Relaxed structures: P-3m1 Mg3Sb2(0001) on P63/mmc K3Bi(10-10)

7 cells of Mg3Sb2(0001) on 2 of K3Bi(10-10), with [1-540] along [1-210]; the film is strained by +3.9% and +1.6% in the plane and −1.5% along its normal. The learned potential PET-MAD placed the film on the substrate, for up to three pairs of terminations. DFT then relaxed up to 6 Å on each side of the interface, with the rest of the substrate held and the rest of the film rigid, and the same atoms of each slab alone.

The interface (20 Bi, 60 K, 84 Mg and 56 Sb atoms), relaxed in r2SCAN+rVV10:
220
Lattice="-12.2572 0 0 -6.1286 -10.8565 0 0 0 67.2" pbc="T T F"
K -9.188 -2.709 6.578
K -3.06 -2.709 6.578
K -12.26 -10.024 8.309
K -6.132 -10.024 8.309
K -12.259 -6.261 8.31
K -6.13 -6.261 8.31
Bi -12.254 -2.715 8.441
Bi -6.126 -2.715 8.441
Bi -15.322 -8.143 9.936
Bi -9.193 -8.143 9.936
K -9.198 -4.532 10.139
K -3.069 -4.532 10.139
K -9.196 -0.901 10.144
K -3.067 -0.901 10.144
K -12.258 -8.144 11.809
K -6.13 -8.144 11.809
K -12.259 -2.721 11.944
K -6.131 -2.721 11.944
K -15.322 -9.957 13.639
K -9.193 -9.957 13.639
K -15.322 -6.327 13.639
K -9.193 -6.327 13.639
Bi -9.193 -2.714 13.639
Bi -3.064 -2.714 13.639
Bi -12.257 -8.142 15.408
Bi -6.129 -8.142 15.408
K -12.257 -4.529 15.408
K -6.129 -4.529 15.408
K -12.257 -0.899 15.408
K -6.129 -0.899 15.408
K -15.322 -8.142 17.177
K -9.193 -8.142 17.177
K -9.193 -2.714 17.177
K -3.064 -2.714 17.177
K -12.257 -9.957 18.947
K -6.129 -9.957 18.947
K -12.257 -6.327 18.947
K -6.129 -6.327 18.947
Bi -12.257 -2.714 18.947
Bi -6.129 -2.714 18.947
Bi -15.322 -8.142 20.716
Bi -9.193 -8.142 20.716
K -9.193 -4.529 20.716
K -3.064 -4.529 20.716
K -9.193 -0.899 20.716
K -3.064 -0.899 20.716
K -12.257 -8.142 22.485
K -6.129 -8.142 22.485
K -12.257 -2.714 22.485
K -6.129 -2.714 22.485
K -15.322 -9.957 24.254
K -9.193 -9.957 24.254
K -15.322 -6.327 24.254
K -9.193 -6.327 24.254
Bi -9.193 -2.714 24.254
Bi -3.064 -2.714 24.254
Bi -12.257 -8.142 26.023
Bi -6.129 -8.142 26.023
K -12.257 -4.529 26.023
K -6.129 -4.529 26.023
K -12.257 -0.899 26.023
K -6.129 -0.899 26.023
K -9.274 -7.878 27.655
K -15.25 -7.797 27.703
K -9.183 -2.579 27.9
K -3.028 -2.504 28.038
K -12.349 -9.76 29.331
K -6.128 -10.025 29.443
K -6.218 -6.265 29.38
Bi -12.159 -2.746 29.683
Bi -6.154 -2.653 29.676
K -12.222 -6.181 30.714
Bi -9.117 -8.077 30.977
Bi -15.224 -8.227 31.063
K -3.524 -4.546 31.593
K -8.905 -4.418 31.594
K -9.072 -0.871 31.879
K -4.598 -0.363 32.172
K -6.029 -8.087 32.817
K -1.044 -1.584 32.776
Mg -14.116 -8.562 33.636
Mg -9.413 -7.516 33.688
Sb -12.022 -6.791 34.968
Sb -7.691 -5.376 34.974
Sb -6.742 -0.334 35.008
Sb -8.439 -9.837 35.133
Sb -3.252 -3.603 35.1
Sb -10.909 -2.16 35.237
Sb -16.255 -8.323 35.583
Mg -4.917 -5.705 35.572
Mg -12.785 -4.204 35.575
Mg -17.969 -10.482 35.8
Mg -3.991 -1.064 35.84
Mg -8.135 -2.699 35.914
Mg -11.243 -9.144 36.281
Mg -7.098 -7.742 36.468
Mg -9.88 -5.734 36.813
Mg -14.732 -10.379 36.991
Mg -14.093 -7.04 37.033
Mg -4.688 -3.427 37.727
Mg -12.571 -1.907 37.674
Sb -12.739 -9.041 38.83
Sb -3.943 -5.949 38.835
Sb -11.824 -4.438 38.775
Sb -7.379 -2.847 38.782
Sb -3.036 -1.307 38.792
Sb -17.094 -10.644 38.852
Sb -8.404 -7.482 38.901
Mg -7.493 -10.081 39.785
Mg -15.373 -8.53 39.785
Mg -10.995 -6.979 39.785
Mg -6.618 -5.428 39.785
Mg -2.24 -3.877 39.785
Mg -10.12 -2.327 39.785
Mg -5.742 -0.776 39.785
Mg -17.099 -10.613 41.729
Mg -12.722 -9.062 41.729
Mg -8.344 -7.511 41.729
Mg -3.967 -5.96 41.729
Mg -11.846 -4.409 41.729
Mg -7.469 -2.858 41.729
Mg -3.091 -1.307 41.729
Sb -7.492 -10.08 42.686
Sb -15.371 -8.529 42.686
Sb -10.994 -6.978 42.686
Sb -6.616 -5.427 42.686
Sb -2.238 -3.876 42.686
Sb -10.118 -2.325 42.686
Sb -5.741 -0.774 42.686
Mg -10.108 -9.572 44.305
Mg -5.73 -8.021 44.305
Mg -13.61 -6.47 44.305
Mg -9.232 -4.919 44.305
Mg -4.855 -3.368 44.305
Mg -12.735 -1.817 44.305
Mg -8.357 -0.267 44.305
Sb -17.102 -10.613 45.922
Sb -12.724 -9.062 45.922
Sb -8.347 -7.511 45.922
Sb -3.969 -5.96 45.922
Sb -11.849 -4.41 45.922
Sb -7.471 -2.858 45.922
Sb -3.094 -1.308 45.922
Mg -7.493 -10.081 46.88
Mg -15.373 -8.53 46.88
Mg -10.995 -6.979 46.88
Mg -6.618 -5.428 46.88
Mg -2.24 -3.877 46.88
Mg -10.12 -2.327 46.88
Mg -5.742 -0.776 46.88
Mg -17.099 -10.613 48.823
Mg -12.722 -9.062 48.823
Mg -8.344 -7.511 48.823
Mg -3.967 -5.96 48.823
Mg -11.846 -4.409 48.823
Mg -7.469 -2.858 48.823
Mg -3.091 -1.307 48.823
Sb -7.492 -10.08 49.78
Sb -15.371 -8.529 49.78
Sb -10.994 -6.978 49.78
Sb -6.616 -5.427 49.78
Sb -2.238 -3.876 49.78
Sb -10.118 -2.325 49.78
Sb -5.741 -0.774 49.78
Mg -10.108 -9.572 51.4
Mg -5.73 -8.021 51.4
Mg -13.61 -6.47 51.4
Mg -9.232 -4.919 51.4
Mg -4.855 -3.368 51.4
Mg -12.735 -1.817 51.4
Mg -8.357 -0.267 51.4
Sb -17.102 -10.613 53.016
Sb -12.724 -9.062 53.016
Sb -8.347 -7.511 53.016
Sb -3.969 -5.96 53.016
Sb -11.849 -4.41 53.016
Sb -7.471 -2.858 53.016
Sb -3.094 -1.308 53.016
Mg -7.493 -10.081 53.974
Mg -15.373 -8.53 53.974
Mg -10.995 -6.979 53.974
Mg -6.618 -5.428 53.974
Mg -2.24 -3.877 53.974
Mg -10.12 -2.327 53.974
Mg -5.742 -0.776 53.974
Mg -17.099 -10.613 55.917
Mg -12.722 -9.062 55.917
Mg -8.344 -7.511 55.917
Mg -3.967 -5.96 55.917
Mg -11.846 -4.409 55.917
Mg -7.469 -2.858 55.917
Mg -3.091 -1.307 55.917
Sb -7.491 -10.081 56.881
Sb -15.371 -8.53 56.881
Sb -10.993 -6.979 56.881
Sb -6.616 -5.428 56.881
Sb -2.238 -3.877 56.881
Sb -10.118 -2.326 56.881
Sb -5.74 -0.775 56.881
Mg -10.086 -9.587 58.424
Mg -5.708 -8.036 58.424
Mg -13.588 -6.485 58.424
Mg -9.21 -4.934 58.424
Mg -4.833 -3.383 58.424
Mg -12.713 -1.832 58.424
Mg -8.335 -0.281 58.424
Sb -17.01 -10.677 60.154
Sb -12.633 -9.127 60.154
Sb -8.255 -7.576 60.154
Sb -3.878 -6.025 60.154
Sb -11.757 -4.474 60.154
Sb -7.38 -2.923 60.154
Sb -3.002 -1.372 60.154
Mg -7.41 -10.139 60.704
Mg -15.29 -8.589 60.704
Mg -10.912 -7.038 60.704
Mg -6.535 -5.487 60.704
Mg -14.415 -3.936 60.704
Mg -10.037 -2.385 60.704
Mg -5.659 -0.834 60.704

The strained slab of P-3m1 Mg3Sb2(0001) alone (84 Mg and 56 Sb atoms), relaxed in r2SCAN+rVV10:
140
Lattice="-12.2572 0 0 -6.1286 -10.8565 0 0 0 40.32" pbc="T T F"
Mg -15.377 -8.477 6.897
Mg -7.55 -10.471 7.002
Mg -10.878 -6.963 6.989
Mg -5.589 -0.968 7.341
Sb -5.817 -8.351 7.353
Mg -6.191 -5.615 7.429
Sb -8.248 -0.14 7.439
Sb -10.098 -9.558 7.466
Sb -4.586 -3.455 7.527
Sb -13.514 -6.619 7.64
Sb -8.919 -5.169 7.647
Mg -9.625 -2.524 7.582
Mg -14.188 -3.94 7.676
Sb -12.338 -1.91 7.685
Mg -16.888 -10.516 8.799
Mg -12.628 -9.181 8.796
Mg -8.244 -7.833 8.816
Mg -4.866 -3.379 10.293
Mg -13.7 -6.465 10.435
Mg -9.201 -4.912 10.415
Mg -12.827 -1.786 10.433
Sb -11.883 -4.388 11.513
Sb -7.497 -2.851 11.539
Sb -17.182 -10.639 11.607
Sb -12.789 -8.995 11.607
Sb -8.398 -7.452 11.609
Sb -4.002 -5.922 11.552
Sb -3.156 -1.313 11.553
Mg -7.534 -10.065 12.513
Mg -15.414 -8.514 12.513
Mg -11.036 -6.963 12.513
Mg -6.659 -5.412 12.513
Mg -2.281 -3.861 12.513
Mg -10.161 -2.31 12.513
Mg -5.783 -0.759 12.513
Mg -17.141 -10.597 14.457
Mg -12.763 -9.046 14.457
Mg -8.385 -7.495 14.457
Mg -4.008 -5.944 14.457
Mg -11.887 -4.393 14.457
Mg -7.51 -2.842 14.457
Mg -3.132 -1.291 14.457
Sb -7.533 -10.063 15.414
Sb -15.412 -8.512 15.414
Sb -11.035 -6.961 15.414
Sb -6.657 -5.41 15.414
Sb -2.28 -3.86 15.414
Sb -10.159 -2.309 15.414
Sb -5.782 -0.758 15.414
Mg -10.149 -9.556 17.033
Mg -5.772 -8.005 17.033
Mg -13.651 -6.454 17.033
Mg -9.274 -4.903 17.033
Mg -4.896 -3.352 17.033
Mg -12.776 -1.801 17.033
Mg -8.398 -0.25 17.033
Sb -17.143 -10.597 18.649
Sb -12.765 -9.046 18.649
Sb -8.388 -7.495 18.649
Sb -4.01 -5.944 18.649
Sb -11.89 -4.393 18.649
Sb -7.512 -2.842 18.649
Sb -3.135 -1.291 18.649
Mg -7.534 -10.065 19.607
Mg -15.414 -8.514 19.607
Mg -11.036 -6.963 19.607
Mg -6.659 -5.412 19.607
Mg -2.281 -3.861 19.607
Mg -10.161 -2.31 19.607
Mg -5.783 -0.759 19.607
Mg -17.141 -10.597 21.551
Mg -12.763 -9.046 21.551
Mg -8.385 -7.495 21.551
Mg -4.008 -5.944 21.551
Mg -11.887 -4.393 21.551
Mg -7.51 -2.842 21.551
Mg -3.132 -1.291 21.551
Sb -7.533 -10.063 22.508
Sb -15.412 -8.512 22.508
Sb -11.035 -6.961 22.508
Sb -6.657 -5.41 22.508
Sb -2.28 -3.86 22.508
Sb -10.159 -2.309 22.508
Sb -5.782 -0.758 22.508
Mg -10.149 -9.556 24.127
Mg -5.772 -8.005 24.127
Mg -13.651 -6.454 24.127
Mg -9.274 -4.903 24.127
Mg -4.896 -3.352 24.127
Mg -12.776 -1.801 24.127
Mg -8.398 -0.25 24.127
Sb -17.143 -10.597 25.744
Sb -12.765 -9.046 25.744
Sb -8.388 -7.495 25.744
Sb -4.01 -5.944 25.744
Sb -11.89 -4.393 25.744
Sb -7.512 -2.842 25.744
Sb -3.135 -1.291 25.744
Mg -7.534 -10.065 26.701
Mg -15.414 -8.514 26.701
Mg -11.036 -6.963 26.701
Mg -6.659 -5.412 26.701
Mg -2.281 -3.861 26.701
Mg -10.161 -2.31 26.701
Mg -5.783 -0.759 26.701
Mg -17.141 -10.597 28.645
Mg -12.763 -9.046 28.645
Mg -8.385 -7.495 28.645
Mg -4.008 -5.944 28.645
Mg -11.887 -4.393 28.645
Mg -7.51 -2.842 28.645
Mg -3.132 -1.291 28.645
Sb -7.532 -10.064 29.608
Sb -15.412 -8.513 29.608
Sb -11.034 -6.962 29.608
Sb -6.657 -5.412 29.608
Sb -2.279 -3.861 29.608
Sb -10.159 -2.31 29.608
Sb -5.781 -0.759 29.608
Mg -10.127 -9.57 31.151
Mg -5.75 -8.019 31.151
Mg -13.629 -6.468 31.151
Mg -9.252 -4.918 31.151
Mg -4.874 -3.367 31.151
Mg -12.754 -1.816 31.151
Mg -8.376 -0.265 31.151
Sb -17.052 -10.661 32.882
Sb -12.674 -9.11 32.882
Sb -8.296 -7.559 32.882
Sb -3.919 -6.008 32.882
Sb -11.798 -4.457 32.882
Sb -7.421 -2.906 32.882
Sb -3.043 -1.355 32.882
Mg -7.451 -10.123 33.432
Mg -15.331 -8.572 33.432
Mg -10.954 -7.021 33.432
Mg -6.576 -5.47 33.432
Mg -14.456 -3.919 33.432
Mg -10.078 -2.369 33.432
Mg -5.7 -0.818 33.432
